Relaxed surfaces of BaLa2PdPt2 (Pnma)

Miller indices refer to the conventional cell with roughly a = 22.9 Å, b = 4.6 Å, c = 6.0 Å. A slab's termination, or an adsorbate's site, needn't be the most stable one. Unless it was free, the lattice is the bulk crystal's, which may come from another functional.

A (100) slab with Ba2 beyond the crystal's formula (Ba6La8Pd4Pt8), relaxed in r2SCAN+rVV10:
26
Lattice="4.5973 0 0 0 5.9057 0 0 0 41.8706" pbc="T T F"
Ba 3.448 3.555 7.883
Pd 1.149 3.571 9.973
Ba 1.149 0.605 10.678
La 3.448 3.589 12.031
Pt 3.448 0.695 12.979
Pt 1.149 4.655 13.646
La 1.149 1.805 14.61
La 3.448 4.768 15.673
Pt 3.448 1.674 16.637
Pt 1.149 3.636 17.252
La 1.149 0.634 18.352
Ba 3.448 3.609 19.475
Pd 3.448 0.655 20.492
Pd 1.149 5.251 21.378
Ba 1.149 2.297 22.395
La 3.448 5.271 23.519
Pt 3.448 2.27 24.619
Pt 1.149 4.232 25.234
La 1.149 1.137 26.197
La 3.448 4.101 27.261
Pt 3.448 1.25 28.224
Pt 1.149 5.211 28.892
La 1.149 2.316 29.84
Ba 3.448 5.301 31.192
Pd 3.448 2.335 31.898
Ba 1.149 2.35 33.988

A (100) slab with Ba4Pd2 beyond the crystal's formula (Ba8La8Pd6Pt8), relaxed in r2SCAN+rVV10:
30
Lattice="4.5973 0 0 0 5.9057 0 0 0 44.0987" pbc="T T F"
Ba 1.149 0.712 7.713
Ba 3.448 3.749 9.158
Pd 3.448 0.776 9.974
Pd 1.149 5.218 10.845
Ba 1.149 2.252 11.949
La 3.448 5.25 13.061
Pt 3.448 2.233 14.159
Pt 1.149 4.224 14.757
La 1.149 1.127 15.753
La 3.448 4.079 16.78
Pt 3.448 1.271 17.771
Pt 1.149 5.2 18.368
La 1.149 2.315 19.473
Ba 3.448 5.246 20.587
Pd 3.448 2.294 21.616
Pd 1.149 3.612 22.483
Ba 1.149 0.66 23.512
La 3.448 3.59 24.626
Pt 3.448 0.706 25.731
Pt 1.149 4.634 26.328
La 1.149 1.826 27.319
La 3.448 4.779 28.345
Pt 3.448 1.682 29.342
Pt 1.149 3.673 29.94
La 1.149 0.656 31.038
Ba 3.448 3.654 32.15
Pd 3.448 0.688 33.254
Pd 1.149 5.13 34.125
Ba 1.149 2.156 34.94
Ba 3.448 5.194 36.386

A (100) slab with Ba4Pd2 beyond the crystal's formula (Ba12La16Pd10Pt16), relaxed in r2SCAN+rVV10:
54
Lattice="5.9057 0 0 0 9.1945 0 0 0 41.8706" pbc="T T F"
Ba 5.021 5.748 7.812
Ba 3.393 1.15 7.896
Pd 2.269 5.748 9.194
Pd 3.606 3.456 9.844
Pd 3.607 8.039 9.845
Ba 0.633 3.396 10.75
Ba 0.633 8.098 10.751
La 3.667 1.15 12
La 3.541 5.747 11.952
Pt 0.752 1.15 13.019
Pt 0.684 5.747 13.016
Pt 4.667 3.448 13.648
Pt 4.667 8.046 13.648
La 1.831 3.446 14.621
La 1.831 8.047 14.621
La 4.79 5.746 15.642
La 4.783 1.15 15.689
Pt 1.693 5.747 16.638
Pt 1.686 1.149 16.66
Pt 3.657 3.456 17.251
Pt 3.655 8.038 17.25
La 0.641 3.459 18.355
La 0.64 8.034 18.355
Ba 3.615 1.149 19.475
Ba 3.617 5.747 19.473
Pd 0.66 1.147 20.494
Pd 0.661 5.749 20.506
Pd 5.245 3.446 21.365
Pd 5.246 8.047 21.377
Ba 2.288 3.447 22.398
Ba 2.291 8.046 22.396
La 5.265 1.16 23.515
La 5.265 5.736 23.516
Pt 2.25 1.157 24.621
Pt 2.249 5.739 24.62
Pt 4.213 3.448 25.232
Pt 4.22 8.045 25.211
La 1.116 3.448 26.228
La 1.123 8.045 26.181
La 4.075 1.147 27.25
La 4.075 5.749 27.25
Pt 1.238 1.149 28.223
Pt 1.238 5.747 28.223
Pt 5.221 3.448 28.855
Pt 5.153 8.045 28.852
La 2.365 3.448 29.918
La 2.239 8.045 29.871
Ba 5.272 1.096 31.119
Ba 5.273 5.799 31.121
Pd 2.299 1.155 32.026
Pd 2.3 5.739 32.026
Pd 3.637 3.447 32.677
Ba 2.512 8.045 33.975
Ba 0.885 3.447 34.059
